Relaxed structures from a DFT study of an adatom of C on free-standing monolayer h-BN

They can include metastable forms and reference structures, such as a clean host or a free molecule. Learned potentials proposed many of the starting structures, and made any amorphous part.

A slab (B81CN81, charge -2), relaxed in rev-vdW-DF2:
163
Lattice="22.5838 0 0 -11.2919 19.5581 0 0 0 16" pbc="T T F"
N -10.037 18.833 7.171
B 1.255 10.866 7.547
N 1.255 12.314 7.54
B 0 13.039 7.548
B 2.509 13.039 7.546
N 10.037 1.447 7.638
N 12.546 1.447 7.622
N 15.056 1.447 7.64
B 11.289 2.17 7.631
B 13.804 2.17 7.632
N 11.291 3.621 7.635
N 13.802 3.621 7.637
B 10.032 4.343 7.64
B 12.546 4.344 7.635
B 15.061 4.343 7.644
N -2.508 5.799 7.647
N 0 5.806 7.649
N 2.509 5.806 7.646
N 5.017 5.799 7.641
N 7.526 5.796 7.636
N 10.036 5.795 7.634
N 12.546 5.795 7.635
N 15.057 5.795 7.639
N 17.567 5.796 7.643
B -3.759 6.517 7.633
B -1.252 6.519 7.629
B 1.255 6.52 7.626
B 3.761 6.519 7.624
B 6.268 6.517 7.625
B 8.778 6.518 7.629
B 11.29 6.52 7.634
B 13.803 6.52 7.637
B 16.315 6.518 7.636
N -3.763 7.97 7.61
N -1.254 7.974 7.594
N 1.255 7.975 7.586
N 3.764 7.973 7.589
N 6.272 7.97 7.602
N 8.781 7.969 7.62
N 11.291 7.969 7.636
N 13.802 7.969 7.638
N 16.312 7.969 7.627
B -5.017 8.694 7.615
B -2.508 8.693 7.592
B 0.001 8.693 7.577
B 2.509 8.693 7.574
B 5.017 8.693 7.585
B 7.526 8.694 7.607
B 10.036 8.697 7.631
B 12.546 8.699 7.644
B 15.057 8.697 7.636
N -5.016 10.141 7.61
N -2.508 10.142 7.576
N 0.001 10.144 7.555
N 2.509 10.144 7.552
N 5.017 10.142 7.57
N 7.526 10.141 7.603
N 10.036 10.142 7.639
N 15.057 10.142 7.644
B -6.273 10.871 7.634
B -3.763 10.867 7.593
B -1.254 10.866 7.561
B 3.763 10.866 7.556
B 6.272 10.867 7.586
B 8.782 10.871 7.627
N -6.269 12.313 7.649
N -3.759 12.312 7.596
N -1.252 12.314 7.556
N 3.761 12.314 7.552
N 6.268 12.312 7.589
N 8.778 12.313 7.643
B -5.017 13.041 7.631
B -2.508 13.039 7.579
B 5.018 13.039 7.573
B 7.527 13.041 7.625
N -2.503 14.484 7.589
N 0.002 14.486 7.554
N 2.507 14.486 7.553
N 5.013 14.484 7.585
N 7.518 14.482 7.646
B -3.763 15.211 7.629
B -1.254 15.211 7.576
B 1.255 15.211 7.558
B 3.764 15.211 7.574
B 6.273 15.211 7.625
N -3.754 16.655 7.649
N -1.25 16.658 7.591
N 1.255 16.659 7.572
N 3.76 16.658 7.59
N 6.263 16.655 7.647
B -2.511 17.383 7.627
B -0.001 17.384 7.588
B 2.51 17.384 7.587
B 5.02 17.383 7.626
N -2.506 18.83 7.644
N 0.001 18.832 7.604
N 2.508 18.832 7.604
N 5.016 18.83 7.644
B -1.259 19.555 7.628
B 1.255 19.556 7.609
B 3.769 19.555 7.629
N 7.528 1.446 7.691
N 17.565 1.446 7.694
B 6.252 2.161 7.722
B 8.772 2.167 7.66
B 16.321 2.167 7.664
B 18.841 2.161 7.726
N -1.253 3.631 7.726
N 1.255 3.642 7.741
N 3.762 3.63 7.723
N 6.271 3.623 7.689
N 8.781 3.621 7.654
N 16.312 3.621 7.659
N 18.822 3.623 7.695
B -2.498 4.34 7.69
B 0.003 4.345 7.706
B 2.506 4.345 7.704
B 5.007 4.34 7.685
B 7.517 4.34 7.659
B 17.576 4.34 7.665
N 12.546 10.143 7.658
B 11.292 10.878 7.663
B 13.801 10.878 7.666
N 11.29 12.316 7.693
N 13.803 12.316 7.696
B -7.528 13.052 7.692
B 10.037 13.052 7.687
B 12.546 13.063 7.726
N -7.519 14.485 7.728
N -5.009 14.482 7.651
N 10.029 14.485 7.725
B -6.272 15.215 7.709
B 8.782 15.215 7.705
N -6.256 16.651 7.743
N 8.765 16.651 7.741
B -5.021 17.383 7.707
B 7.53 17.383 7.705
N -5.012 18.828 7.725
N 7.522 18.828 7.725
B -3.776 19.551 7.687
B 6.285 19.551 7.688
N 5.018 1.449 7.78
N 20.075 1.449 7.782
B -1.225 2.157 7.792
B 1.255 2.171 7.826
B 3.734 2.157 7.79
N 12.547 14.488 7.783
B -8.782 15.246 7.794
B 11.291 15.246 7.793
B -7.53 17.386 7.828
B 10.039 17.386 7.827
B -6.302 19.54 7.791
B 8.811 19.54 7.792
N 0.004 1.469 7.862
N 2.506 1.469 7.862
N -8.763 16.654 7.864
N 11.273 16.654 7.863
N -7.512 18.821 7.863
N 10.022 18.821 7.862
B -10.037 17.485 7.985
B -11.205 19.508 7.984
B -8.869 19.508 7.984
C -10.037 18.834 8.829
